Relaxed point defects in MgZnHf2N4 (R3m)

Each is one defect in a periodic cell, named by the atoms that it adds and removes. Nearby atoms may have rearranged, and its site needn't be the most stable one. Unless it was free, the lattice is the bulk crystal's, which may come from another functional.

N in place of one Hf atom (Hf17Mg9N37Zn9, charge -4, atomic moments summing to 0.7 μB), loosely relaxed in r2SCAN:
72
Lattice="-9.6515 0 0 -4.8258 8.3584 0 -1.6086 -0.9287 -10.4387" pbc="T T T"
N -11.242 -0.891 -10.38
N -8.028 -0.884 -10.364
N -12.826 1.903 -10.415
N -6.411 1.892 -10.395
N -14.462 4.687 -10.383
N -11.225 4.727 -10.351
N -4.799 -0.883 -10.348
N -9.592 1.889 -10.304
N -7.978 4.718 -10.313
Hf -9.625 0.038 -9.071
Hf -6.417 0.037 -9.109
Hf -3.209 0.037 -9.074
Hf -11.236 2.828 -9.111
Hf -4.808 2.827 -9.134
Hf -12.852 5.615 -9.078
Hf -6.42 5.604 -9.062
Hf -8.035 2.816 -9.044
Hf -9.649 5.639 -8.994
N -11.247 0.976 -8.072
N -4.808 0.985 -8.088
N -12.855 3.749 -8.101
N -6.39 3.747 -8.066
N -8.008 0.963 -8.038
N -9.635 3.762 -8.021
N -14.451 6.545 -8.028
N -11.25 6.558 -8.007
N -8.016 6.556 -7.996
Zn -11.304 0.865 -6.175
Zn -4.858 0.934 -6.181
Zn -12.966 3.739 -6.203
Zn -6.468 3.724 -6.167
Zn -8.06 0.902 -6.132
Zn -9.705 3.886 -6.085
Zn -11.159 6.433 -6.062
Zn -8.212 6.425 -6.052
Zn -14.524 6.463 -6.116
N -11.427 4.589 -5.162
N -9.702 1.816 -5.131
N -3.284 1.844 -5.126
N -6.475 1.878 -5.054
N -7.987 4.594 -5.11
N -4.872 4.65 -5.067
N -9.698 7.561 -5.1
N -12.895 7.441 -5.03
N -6.478 7.428 -5.045
Hf -11.374 2.755 -3.946
Hf -8.162 2.814 -3.86
Hf -4.9 2.786 -3.821
Hf -12.806 5.561 -3.766
Hf -6.429 -0.092 -3.748
Hf -3.283 -0.112 -3.749
Hf -9.693 -0.024 -3.738
Hf -6.555 5.546 -3.717
N -1.65 0.937 -2.679
N -8.111 0.971 -2.654
N -10.005 3.545 -2.734
N -3.274 3.719 -2.683
N -4.842 6.515 -2.661
N -4.858 0.921 -2.647
N -6.302 3.753 -2.634
N -11.43 6.585 -2.563
N -7.873 6.641 -2.513
N -8.853 3.902 -2.264
Mg -11.253 4.733 -1.266
Mg -9.636 1.851 -1.178
Mg -6.441 1.934 -1.202
Mg -3.19 1.893 -1.228
Mg -4.799 4.663 -1.221
Mg -9.645 7.406 -1.226
Mg -12.866 7.456 -1.184
Mg -6.417 7.502 -1.176
Mg -7.886 4.957 -1.033

Mg in place of one N atom (Hf18Mg10N35Zn9, charge +1, atomic moments summing to 1.3 μB), loosely relaxed in r2SCAN:
72
Lattice="-9.6515 0 0 -4.8258 8.3584 0 -1.6086 -0.9287 -10.4387" pbc="T T T"
N -8.039 4.65 -10.354
N -9.641 7.43 -10.357
N -6.428 7.433 -10.366
N -9.651 1.86 -10.334
N -6.422 1.863 -10.34
N -3.203 1.861 -10.338
N -11.249 4.652 -10.318
N -4.816 4.651 -10.346
N -12.866 7.432 -10.341
Hf -9.613 0.023 -9.157
Hf -3.258 0.023 -9.17
Hf -6.435 5.528 -9.179
Hf -9.661 5.571 -9.072
Hf -6.429 0.011 -9.033
Hf -11.264 2.783 -9.017
Hf -8.031 2.785 -9.023
Hf -4.829 2.783 -9.02
Hf -12.866 5.57 -9.042
N -11.261 0.878 -7.964
N -8.046 0.927 -8.027
N -4.81 0.927 -8.024
N -12.863 3.725 -8.001
N -9.647 3.731 -8.011
N -6.428 3.734 -8.022
N -14.522 6.528 -7.967
N -11.251 6.502 -8.019
N -7.984 6.533 -7.975
Mg -6.433 7.422 -6.926
Zn -8.496 6.22 -6.167
Zn -8.025 0.929 -6.134
Zn -4.845 0.922 -6.132
Zn -11.27 1.339 -6.075
Zn -12.844 3.73 -6.107
Zn -9.686 3.718 -6.115
Zn -6.442 3.714 -6.126
Zn -14.08 6.243 -6.118
Zn -11.267 6.491 -6.12
N -9.629 1.942 -5.003
N -6.44 1.862 -4.999
N -3.25 1.937 -4.988
N -8.045 4.636 -4.989
N -4.81 4.604 -4.979
N -11.251 4.665 -4.961
N -12.826 7.422 -5.025
N -9.659 7.432 -5.021
Hf -9.731 -0.035 -3.854
Hf -3.203 0.013 -3.786
Hf -6.453 -0.004 -3.709
Hf -8.054 2.741 -3.723
Hf -11.264 2.786 -3.65
Hf -4.831 2.76 -3.741
Hf -6.433 5.525 -3.72
Hf -12.87 5.56 -3.66
Hf -9.651 5.563 -3.653
N -8.054 0.922 -2.635
N -4.83 0.92 -2.618
N -1.614 0.965 -2.61
N -9.644 3.726 -2.577
N -6.441 3.719 -2.595
N -3.23 3.723 -2.586
N -11.259 6.518 -2.581
N -8.046 6.506 -2.639
N -4.817 6.502 -2.637
Mg -9.644 1.854 -1.164
Mg -12.87 7.447 -1.172
Mg -6.437 7.436 -1.21
Mg -6.404 1.883 -1.121
Mg -3.241 1.865 -1.144
Mg -11.247 4.647 -1.08
Mg -8.035 4.624 -1.109
Mg -4.828 4.602 -1.135
Mg -9.647 7.452 -1.133

Mg in place of one N atom (Hf18Mg10N35Zn9, charge +3), loosely relaxed in r2SCAN:
72
Lattice="-9.6515 0 0 -4.8258 8.3584 0 -1.6086 -0.9287 -10.4387" pbc="T T T"
N -12.829 1.824 -10.369
N -9.616 1.843 -10.358
N -6.387 1.834 -10.36
N -11.218 4.633 -10.37
N -12.829 7.397 -10.366
N -14.437 4.631 -10.339
N -7.997 4.655 -10.338
N -9.586 7.387 -10.344
N -6.414 7.393 -10.344
Hf -3.141 0.085 -9.266
Hf -9.696 5.457 -9.271
Hf -6.466 0.005 -9.196
Hf -6.304 5.487 -9.196
Hf -12.848 5.549 -9.067
Hf -9.628 -0.011 -9.041
Hf -11.207 2.743 -9.011
Hf -4.805 2.74 -9.028
Hf -8.025 2.755 -9.047
N -9.615 3.724 -8.056
N -4.761 0.82 -7.991
N -11.256 0.886 -8.045
N -7.997 0.901 -8.046
N -12.841 3.694 -8.034
N -6.379 3.713 -8.04
N -14.449 6.468 -8.031
N -11.152 6.5 -7.998
Mg -9.639 7.396 -6.96
Zn -7.52 6.233 -6.51
Zn -8.052 0.923 -6.151
Zn -4.818 1.463 -6.188
Zn -9.634 3.721 -6.157
Zn -11.76 6.215 -6.21
Zn -11.245 0.913 -6.145
Zn -12.867 3.711 -6.126
Zn -6.414 3.739 -6.13
Zn -14.481 6.494 -6.128
N -8.006 4.649 -5.05
N -6.409 7.416 -5.052
N -9.638 1.866 -5.035
N -6.42 1.893 -5.021
N -3.202 1.889 -5.026
N -11.267 4.631 -5.03
N -4.806 4.65 -4.999
N -12.883 7.427 -5.031
N -9.666 7.448 -4.952
Hf -9.639 -0.01 -3.751
Hf -6.404 -0.022 -3.803
Hf -3.222 -0.037 -3.827
Hf -11.233 2.763 -3.762
Hf -8.043 2.771 -3.783
Hf -9.632 5.589 -3.834
Hf -4.814 2.787 -3.688
Hf -12.865 5.554 -3.676
Hf -6.436 5.562 -3.745
N -1.596 0.925 -2.665
N -9.634 3.714 -2.656
N -8.035 6.502 -2.662
N -8.033 0.928 -2.646
N -4.812 0.929 -2.644
N -6.429 3.713 -2.616
N -3.197 3.71 -2.601
N -11.245 6.501 -2.638
N -4.816 6.504 -2.621
Mg -6.442 1.849 -1.171
Mg -3.199 1.848 -1.212
Mg -9.569 1.875 -1.195
Mg -11.207 4.614 -1.171
Mg -8.025 4.567 -1.213
Mg -4.812 4.593 -1.157
Mg -9.655 7.42 -1.237
Mg -6.4 7.411 -1.196
Mg -12.812 7.451 -1.182

Mg in place of one N atom (Hf18Mg10N35Zn9, charge +5), loosely relaxed in r2SCAN:
72
Lattice="-9.6515 0 0 -4.8258 8.3584 0 -1.6086 -0.9287 -10.4387" pbc="T T T"
N -9.656 1.876 -10.373
N -6.424 1.878 -10.361
N -11.26 4.654 -10.38
N -4.824 4.653 -10.368
N -3.214 1.868 -10.342
N -8.033 4.692 -10.34
N -12.868 7.43 -10.337
N -9.615 7.424 -10.332
N -6.448 7.423 -10.342
Hf -8.047 2.71 -9.262
Hf -9.791 5.526 -9.313
Hf -6.295 5.533 -9.302
Hf -3.212 0.148 -9.239
Hf -9.653 -0.012 -9.034
Hf -6.432 -0.008 -9.032
Hf -11.255 2.778 -9.042
Hf -4.836 2.781 -9.016
Hf -12.867 5.616 -8.981
N -8.04 0.962 -8.065
N -11.299 0.931 -8.046
N -4.772 0.929 -8.044
N -12.863 3.719 -8.02
N -9.613 3.785 -8.004
N -6.471 3.788 -7.998
N -14.543 6.481 -8.037
N -11.189 6.479 -8.04
Mg -8.049 4.268 -6.905
Zn -8.059 0.927 -6.176
Zn -10.287 3.431 -6.237
Zn -5.805 3.435 -6.231
Zn -11.341 0.895 -6.14
Zn -4.74 0.889 -6.139
Zn -12.87 3.728 -6.112
Zn -14.47 6.501 -6.137
Zn -11.277 6.491 -6.14
Zn -8.048 6.697 -5.839
N -9.671 1.899 -5.038
N -6.414 1.897 -5.037
N -3.219 1.888 -4.979
N -11.293 4.675 -5.006
N -4.793 4.674 -5.01
N -8.043 4.796 -5.014
N -12.871 7.469 -5.035
N -9.663 7.485 -5.023
N -6.431 7.488 -5.03
Hf -9.647 0.016 -3.778
Hf -6.45 0.017 -3.806
Hf -8.045 2.809 -3.828
Hf -11.274 2.794 -3.68
Hf -4.821 2.791 -3.695
Hf -12.875 5.594 -3.748
Hf -9.669 5.587 -3.721
Hf -6.421 5.584 -3.721
Hf -3.216 0.05 -3.634
N -8.042 0.987 -2.68
N -6.449 3.755 -2.652
N -4.84 0.958 -2.602
N -1.601 0.96 -2.605
N -9.639 3.752 -2.645
N -3.222 3.751 -2.594
N -11.269 6.549 -2.641
N -8.047 6.533 -2.622
N -4.823 6.546 -2.648
Mg -6.448 1.813 -1.186
Mg -9.585 1.88 -1.203
Mg -8.06 4.609 -1.242
Mg -4.799 4.624 -1.21
Mg -11.27 4.685 -1.155
Mg -12.808 7.488 -1.207
Mg -9.729 7.483 -1.193
Mg -6.418 7.455 -1.175
Mg -3.264 1.901 -1.147

Mg in place of one N atom (Hf18Mg10N35Zn9, charge -1), loosely relaxed in r2SCAN:
72
Lattice="-9.6515 0 0 -4.8258 8.3584 0 -1.6086 -0.9287 -10.4387" pbc="T T T"
N -9.637 7.434 -10.351
N -6.426 7.435 -10.362
N -9.654 1.866 -10.318
N -6.418 1.868 -10.33
N -3.203 1.867 -10.325
N -11.252 4.657 -10.314
N -8.039 4.655 -10.347
N -4.816 4.653 -10.343
N -12.867 7.438 -10.332
Hf -9.616 0.028 -9.153
Hf -3.25 0.029 -9.164
Hf -6.433 5.533 -9.182
Hf -12.865 5.576 -9.054
Hf -9.663 5.572 -9.079
Hf -6.433 0.01 -9.042
Hf -11.262 2.781 -9.003
Hf -8.032 2.786 -9.028
Hf -4.831 2.787 -9.031
N -11.26 0.893 -7.959
N -8.042 0.932 -8.022
N -4.813 0.931 -8.026
N -12.869 3.737 -8.007
N -9.639 3.742 -8.009
N -6.429 3.739 -8.017
N -14.527 6.532 -7.969
N -11.248 6.508 -8.024
N -7.982 6.539 -7.977
Mg -6.432 7.42 -6.905
Zn -8.481 6.202 -6.163
Zn -8.039 0.929 -6.12
Zn -4.844 0.936 -6.123
Zn -12.829 3.731 -6.108
Zn -9.703 3.716 -6.108
Zn -6.431 3.71 -6.11
Zn -14.1 6.233 -6.105
Zn -11.266 6.494 -6.117
Zn -11.268 1.249 -5.987
N -6.441 1.844 -4.994
N -9.584 1.978 -5.019
N -3.3 1.984 -5.017
N -8.03 4.631 -4.986
N -4.819 4.587 -4.981
N -11.246 4.667 -4.969
N -12.822 7.411 -5.039
N -9.654 7.42 -5.04
Hf -9.798 -0.065 -3.931
Hf -3.143 -0.009 -3.873
Hf -6.452 0.002 -3.687
Hf -8.058 2.722 -3.696
Hf -4.828 2.74 -3.704
Hf -11.268 2.76 -3.676
Hf -6.437 5.548 -3.746
Hf -12.884 5.561 -3.672
Hf -9.644 5.563 -3.653
N -8.016 0.944 -2.583
N -4.848 0.93 -2.578
N -1.613 0.983 -2.578
N -9.653 3.723 -2.561
N -6.438 3.729 -2.552
N -3.224 3.723 -2.58
N -11.26 6.519 -2.57
N -8.079 6.488 -2.605
N -4.791 6.493 -2.61
Mg -6.439 7.446 -1.253
Mg -9.652 1.841 -1.19
Mg -3.233 1.843 -1.177
Mg -4.836 4.612 -1.161
Mg -12.886 7.456 -1.209
Mg -9.63 7.459 -1.173
Mg -6.408 1.888 -1.138
Mg -11.245 4.642 -1.103
Mg -8.033 4.63 -1.131

Mg in place of one N atom (Hf18Mg10N35Zn9, charge +2, atomic moments summing to 0.6 μB), loosely relaxed in r2SCAN:
72
Lattice="-9.6515 0 0 -4.8258 8.3584 0 -1.6086 -0.9287 -10.4387" pbc="T T T"
N -9.647 1.852 -10.351
N -6.428 1.854 -10.354
N -8.041 4.646 -10.36
N -4.816 4.654 -10.352
N -12.868 7.435 -10.351
N -9.646 7.424 -10.357
N -6.426 7.429 -10.37
N -3.201 1.858 -10.341
N -11.25 4.648 -10.322
Hf -9.61 0.02 -9.156
Hf -3.257 0.017 -9.168
Hf -6.438 5.525 -9.179
Hf -9.663 5.565 -9.063
Hf -6.431 0.006 -9.026
Hf -11.255 2.78 -9.027
Hf -8.031 2.78 -9.02
Hf -4.833 2.778 -9.021
Hf -12.868 5.576 -9.029
N -11.259 0.866 -7.955
N -8.048 0.923 -8.028
N -4.81 0.921 -8.029
N -12.861 3.719 -8.005
N -9.649 3.721 -8.005
N -6.43 3.731 -8.027
N -14.526 6.528 -7.962
N -11.253 6.499 -8.01
N -7.989 6.528 -7.974
Mg -6.442 7.423 -6.928
Zn -8.499 6.23 -6.166
Zn -8.03 0.932 -6.142
Zn -4.84 0.923 -6.141
Zn -11.285 1.38 -6.099
Zn -12.847 3.739 -6.111
Zn -9.676 3.711 -6.11
Zn -6.446 3.698 -6.141
Zn -14.096 6.264 -6.108
Zn -11.273 6.492 -6.115
N -9.637 1.906 -5.003
N -6.436 1.866 -4.999
N -3.242 1.922 -4.993
N -8.054 4.636 -4.992
N -4.799 4.61 -4.977
N -11.256 4.663 -4.959
N -12.83 7.433 -5.017
N -9.66 7.439 -5.012
Hf -9.639 0.009 -3.779
Hf -4.823 2.775 -3.757
Hf -6.448 -0.007 -3.728
Hf -3.262 0.035 -3.737
Hf -8.051 2.763 -3.738
Hf -6.428 5.491 -3.726
Hf -12.859 5.554 -3.665
Hf -9.66 5.56 -3.66
Hf -11.265 2.79 -3.641
N -8.062 0.921 -2.653
N -8.006 6.539 -2.685
N -4.86 6.534 -2.679
N -4.824 0.918 -2.628
N -1.612 0.929 -2.631
N -9.645 3.723 -2.585
N -6.441 3.729 -2.61
N -3.223 3.721 -2.581
N -11.261 6.518 -2.59
Mg -6.44 7.428 -1.187
Mg -9.645 1.855 -1.14
Mg -6.398 1.882 -1.128
Mg -3.239 1.868 -1.124
Mg -11.25 4.648 -1.069
Mg -8.029 4.623 -1.102
Mg -4.828 4.598 -1.122
Mg -12.854 7.44 -1.14
Mg -9.66 7.449 -1.104

Mg in place of one N atom (Hf18Mg10N35Zn9, charge +4, atomic moments summing to 0.5 μB), loosely relaxed in r2SCAN:
72
Lattice="-9.6515 0 0 -4.8258 8.3584 0 -1.6086 -0.9287 -10.4387" pbc="T T T"
N -9.65 1.874 -10.364
N -11.259 4.652 -10.38
N -4.822 4.659 -10.364
N -6.429 1.876 -10.349
N -3.209 1.867 -10.331
N -8.036 4.69 -10.334
N -12.866 7.431 -10.342
N -9.616 7.423 -10.329
N -6.449 7.427 -10.337
Hf -9.796 5.533 -9.299
Hf -6.297 5.543 -9.288
Hf -3.213 0.14 -9.21
Hf -8.051 2.713 -9.214
Hf -9.648 -0.006 -9.034
Hf -6.443 -0.007 -9.033
Hf -11.249 2.783 -9.037
Hf -4.843 2.778 -9.013
Hf -12.864 5.607 -8.998
N -11.289 0.933 -8.033
N -4.783 0.929 -8.033
N -8.04 0.952 -8.045
N -12.865 3.715 -8.027
N -9.603 3.785 -7.997
N -6.481 3.792 -7.994
N -14.522 6.488 -8.039
N -11.208 6.489 -8.038
Mg -8.051 4.534 -6.966
Zn -8.057 0.923 -6.152
Zn -10.186 3.434 -6.203
Zn -5.913 3.445 -6.194
Zn -11.305 0.92 -6.125
Zn -4.776 0.922 -6.126
Zn -12.871 3.719 -6.119
Zn -14.469 6.502 -6.14
Zn -11.275 6.495 -6.14
Zn -8.046 6.914 -6.123
N -9.674 1.87 -5.021
N -6.412 1.87 -5.02
N -3.219 1.882 -4.981
N -11.289 4.66 -5.016
N -8.04 4.702 -4.982
N -4.797 4.658 -5.018
N -12.872 7.453 -5.024
N -9.651 7.471 -5.026
N -6.438 7.475 -5.03
Hf -9.65 0.001 -3.756
Hf -6.445 0.006 -3.788
Hf -8.044 2.814 -3.817
Hf -9.639 5.569 -3.781
Hf -6.449 5.567 -3.78
Hf -3.213 0.019 -3.665
Hf -11.273 2.783 -3.673
Hf -4.818 2.782 -3.687
Hf -12.874 5.582 -3.743
N -8.043 0.954 -2.661
N -4.83 6.524 -2.65
N -4.833 0.942 -2.602
N -1.607 0.946 -2.599
N -9.648 3.734 -2.638
N -6.441 3.74 -2.642
N -3.222 3.735 -2.593
N -11.262 6.527 -2.649
N -8.047 6.518 -2.635
Mg -6.446 1.82 -1.175
Mg -9.593 1.879 -1.183
Mg -8.057 4.61 -1.236
Mg -4.814 4.628 -1.205
Mg -11.26 4.677 -1.161
Mg -6.421 7.446 -1.178
Mg -12.809 7.477 -1.198
Mg -9.723 7.468 -1.199
Mg -3.257 1.888 -1.134

Zn in place of one N atom (Hf18Mg9N35Zn10, charge +1, atomic moments summing to 1.3 μB), loosely relaxed in r2SCAN:
72
Lattice="-9.6515 0 0 -4.8258 8.3584 0 -1.6086 -0.9287 -10.4387" pbc="T T T"
N -6.424 7.434 -10.353
N -9.649 1.86 -10.334
N -6.419 1.864 -10.335
N -3.204 1.863 -10.332
N -11.249 4.654 -10.31
N -8.035 4.652 -10.345
N -4.816 4.653 -10.341
N -12.866 7.435 -10.341
N -9.639 7.434 -10.345
Hf -6.433 5.535 -9.154
Hf -9.615 0.024 -9.137
Hf -3.247 0.024 -9.143
Hf -9.66 5.572 -9.056
Hf -6.433 0.011 -9.03
Hf -11.261 2.787 -9.013
Hf -8.033 2.786 -9.018
Hf -4.827 2.788 -9.017
Hf -12.862 5.573 -9.038
N -11.256 0.899 -7.971
N -8.047 0.929 -8.017
N -4.809 0.929 -8.02
N -12.861 3.73 -8
N -9.645 3.731 -8.006
N -6.428 3.736 -8.015
N -14.511 6.526 -7.974
N -11.251 6.505 -8.013
N -7.99 6.531 -7.974
Zn -6.429 7.421 -6.892
Zn -8.023 0.928 -6.127
Zn -4.845 0.922 -6.13
Zn -11.266 1.268 -6.056
Zn -12.848 3.726 -6.106
Zn -9.686 3.723 -6.111
Zn -6.442 3.714 -6.121
Zn -14.143 6.28 -6.1
Zn -8.405 6.273 -6.124
Zn -11.264 6.484 -6.115
N -9.631 1.932 -5.001
N -6.438 1.861 -4.99
N -3.247 1.925 -4.99
N -8.043 4.639 -4.978
N -4.816 4.613 -4.974
N -11.255 4.663 -4.964
N -12.838 7.424 -5.018
N -9.659 7.434 -5.01
Hf -9.721 -0.032 -3.833
Hf -3.206 0.011 -3.776
Hf -6.451 -0.013 -3.706
Hf -8.06 2.739 -3.721
Hf -11.265 2.78 -3.654
Hf -4.824 2.755 -3.736
Hf -6.437 5.508 -3.693
Hf -12.871 5.556 -3.66
Hf -9.653 5.559 -3.656
N -8.061 0.916 -2.632
N -4.825 0.915 -2.615
N -1.614 0.966 -2.595
N -9.647 3.722 -2.577
N -6.438 3.713 -2.588
N -3.229 3.719 -2.588
N -11.26 6.513 -2.582
N -8.046 6.502 -2.629
N -4.817 6.497 -2.625
Mg -9.648 1.855 -1.151
Mg -12.87 7.444 -1.16
Mg -6.436 7.439 -1.186
Mg -6.405 1.884 -1.11
Mg -3.233 1.864 -1.133
Mg -11.25 4.646 -1.075
Mg -8.034 4.626 -1.099
Mg -4.823 4.607 -1.122
Mg -9.643 7.454 -1.124

Zn in place of one N atom (Hf18Mg9N35Zn10, charge +3), loosely relaxed in r2SCAN:
72
Lattice="-9.6515 0 0 -4.8258 8.3584 0 -1.6086 -0.9287 -10.4387" pbc="T T T"
N -12.835 1.83 -10.367
N -9.622 1.845 -10.36
N -6.397 1.832 -10.355
N -11.228 4.636 -10.371
N -12.828 7.405 -10.366
N -9.591 7.392 -10.356
N -14.441 4.638 -10.34
N -8.002 4.661 -10.336
N -6.42 7.399 -10.342
Hf -3.147 0.087 -9.263
Hf -9.702 5.463 -9.273
Hf -6.459 -0.001 -9.174
Hf -6.292 5.482 -9.198
Hf -12.839 5.556 -9.05
Hf -9.623 -0.012 -9.041
Hf -11.208 2.749 -9.01
Hf -4.803 2.735 -9.009
Hf -8.03 2.757 -9.048
N -9.617 3.732 -8.057
N -4.768 0.831 -7.999
N -11.256 0.886 -8.05
N -7.995 0.904 -8.045
N -12.841 3.698 -8.036
N -6.39 3.722 -8.044
N -14.463 6.47 -8.032
N -11.165 6.502 -7.999
Zn -9.518 7.323 -7.089
Zn -7.604 6.256 -6.394
Zn -11.252 0.917 -6.152
Zn -8.057 0.921 -6.152
Zn -9.643 3.722 -6.161
Zn -11.628 6.305 -6.151
Zn -4.823 1.303 -6.138
Zn -12.869 3.714 -6.13
Zn -6.395 3.72 -6.136
Zn -14.47 6.484 -6.131
N -8.007 4.647 -5.051
N -6.415 7.417 -5.052
N -9.64 1.867 -5.036
N -6.425 1.888 -5.022
N -3.204 1.885 -5.026
N -11.265 4.634 -5.03
N -4.807 4.647 -5.002
N -12.886 7.431 -5.024
N -9.676 7.453 -5.03
Hf -9.645 -0.014 -3.757
Hf -6.414 -0.012 -3.794
Hf -3.218 -0.029 -3.819
Hf -11.236 2.765 -3.764
Hf -8.039 2.772 -3.786
Hf -9.639 5.578 -3.822
Hf -4.817 2.785 -3.701
Hf -12.869 5.547 -3.687
Hf -6.427 5.557 -3.739
N -8.037 0.928 -2.653
N -4.812 0.922 -2.653
N -1.603 0.923 -2.667
N -9.634 3.722 -2.656
N -8.041 6.504 -2.673
N -6.43 3.718 -2.619
N -3.204 3.708 -2.605
N -11.242 6.507 -2.648
N -4.817 6.503 -2.622
Mg -9.571 1.878 -1.195
Mg -6.443 1.852 -1.167
Mg -3.205 1.852 -1.2
Mg -11.221 4.617 -1.161
Mg -8.028 4.568 -1.203
Mg -4.81 4.584 -1.153
Mg -9.654 7.427 -1.229
Mg -6.401 7.415 -1.189
Mg -12.809 7.457 -1.176

Zn in place of one N atom (Hf18Mg9N35Zn10, charge +5), loosely relaxed in r2SCAN:
72
Lattice="-9.6515 0 0 -4.8258 8.3584 0 -1.6086 -0.9287 -10.4387" pbc="T T T"
N -9.652 1.879 -10.363
N -6.426 1.88 -10.353
N -11.255 4.654 -10.374
N -4.826 4.654 -10.365
N -3.213 1.877 -10.331
N -8.032 4.693 -10.338
N -12.867 7.431 -10.338
N -9.612 7.426 -10.336
N -6.446 7.426 -10.344
Hf -9.785 5.539 -9.314
Hf -6.296 5.545 -9.303
Hf -3.211 0.154 -9.235
Hf -8.044 2.717 -9.23
Hf -9.652 -0.007 -9.033
Hf -6.433 -0.003 -9.032
Hf -11.255 2.782 -9.024
Hf -4.836 2.789 -8.998
Hf -12.869 5.619 -8.98
N -8.039 0.959 -8.059
N -11.298 0.931 -8.043
N -4.772 0.93 -8.042
N -12.864 3.725 -8.02
N -9.607 3.795 -7.994
N -6.478 3.798 -7.989
N -14.543 6.485 -8.037
N -11.189 6.483 -8.041
Zn -8.05 4.405 -6.979
Zn -8.058 0.924 -6.171
Zn -10.185 3.465 -6.186
Zn -5.916 3.471 -6.179
Zn -11.336 0.905 -6.136
Zn -4.756 0.902 -6.136
Zn -12.872 3.712 -6.115
Zn -14.471 6.496 -6.138
Zn -11.277 6.486 -6.143
Zn -8.049 6.68 -5.888
N -8.042 4.763 -5.066
N -9.672 1.879 -5.03
N -6.415 1.877 -5.027
N -3.22 1.882 -4.98
N -11.289 4.668 -5.005
N -4.798 4.666 -5.008
N -12.871 7.458 -5.034
N -9.657 7.471 -5.029
N -6.437 7.473 -5.035
Hf -9.65 0.006 -3.782
Hf -6.447 0.006 -3.807
Hf -8.045 2.784 -3.817
Hf -12.875 5.58 -3.755
Hf -3.217 0.032 -3.651
Hf -11.276 2.78 -3.68
Hf -4.819 2.778 -3.695
Hf -9.674 5.579 -3.723
Hf -6.416 5.577 -3.724
N -8.042 0.973 -2.675
N -6.454 3.743 -2.655
N -4.828 6.531 -2.651
N -4.838 0.944 -2.603
N -1.603 0.947 -2.607
N -9.634 3.74 -2.648
N -3.221 3.738 -2.594
N -11.263 6.534 -2.642
N -8.047 6.513 -2.636
Mg -6.444 1.817 -1.175
Mg -9.581 1.88 -1.195
Mg -8.056 4.606 -1.236
Mg -4.8 4.619 -1.202
Mg -12.804 7.486 -1.208
Mg -9.729 7.482 -1.193
Mg -6.416 7.455 -1.178
Mg -3.268 1.896 -1.147
Mg -11.269 4.682 -1.148

Zn in place of one N atom (Hf18Mg9N35Zn10, charge -1, atomic moments summing to 1.4 μB), loosely relaxed in r2SCAN:
72
Lattice="-9.6515 0 0 -4.8258 8.3584 0 -1.6086 -0.9287 -10.4387" pbc="T T T"
N -8.035 -0.913 -10.359
N -4.815 -0.916 -10.368
N -9.639 1.868 -10.355
N -6.423 1.867 -10.35
N -3.212 1.865 -10.355
N -11.245 4.662 -10.375
N -8.03 4.652 -10.366
N -4.82 4.651 -10.359
N -1.601 -0.92 -10.35
Hf -9.648 0.014 -9.052
Hf -6.432 0.008 -9.056
Hf -3.215 0.015 -9.06
Hf -11.258 2.798 -9.063
Hf -4.824 2.792 -9.051
Hf -12.862 5.579 -9.082
Hf -9.656 5.58 -9.092
Hf -6.434 5.572 -9.07
Hf -8.039 2.793 -9.047
N -8.036 0.939 -8.019
N -4.818 0.938 -8.02
N -11.256 0.968 -8.04
N -12.864 3.734 -8.032
N -9.644 3.736 -8.031
N -6.428 3.729 -8.017
N -14.46 6.507 -8.036
N -11.251 6.51 -8.032
N -8.044 6.506 -8.034
Zn -14.154 6.239 -6.168
Zn -8.433 6.278 -6.184
Zn -8.056 0.921 -6.126
Zn -4.845 0.941 -6.124
Zn -11.291 1.255 -6.128
Zn -12.83 3.715 -6.133
Zn -9.667 3.708 -6.132
Zn -6.436 3.714 -6.119
Zn -11.278 6.489 -6.131
Zn -6.447 7.378 -5.774
N -6.437 1.859 -4.993
N -9.616 1.956 -5.006
N -3.257 1.971 -5.003
N -8.081 4.593 -4.992
N -4.77 4.566 -4.992
N -11.253 4.66 -4.982
N -12.806 7.418 -5.01
N -9.717 7.427 -5.006
Hf -9.688 -0.027 -3.843
Hf -3.21 -0.003 -3.82
Hf -6.438 5.521 -3.755
Hf -6.442 -0.018 -3.71
Hf -8.05 2.747 -3.717
Hf -11.262 2.77 -3.693
Hf -4.823 2.76 -3.711
Hf -9.653 5.548 -3.687
Hf -12.872 5.551 -3.689
N -8.043 6.5 -2.659
N -8.052 0.919 -2.621
N -4.825 0.912 -2.614
N -1.61 0.952 -2.629
N -9.653 3.72 -2.587
N -6.435 3.716 -2.593
N -3.216 3.719 -2.587
N -11.261 6.501 -2.592
N -4.817 6.499 -2.644
Mg -6.425 7.446 -1.181
Mg -9.634 7.459 -1.154
Mg -9.647 1.848 -1.139
Mg -6.425 1.874 -1.111
Mg -3.208 1.85 -1.134
Mg -11.257 4.644 -1.114
Mg -8.021 4.637 -1.134
Mg -4.828 4.643 -1.126
Mg -12.88 7.452 -1.146
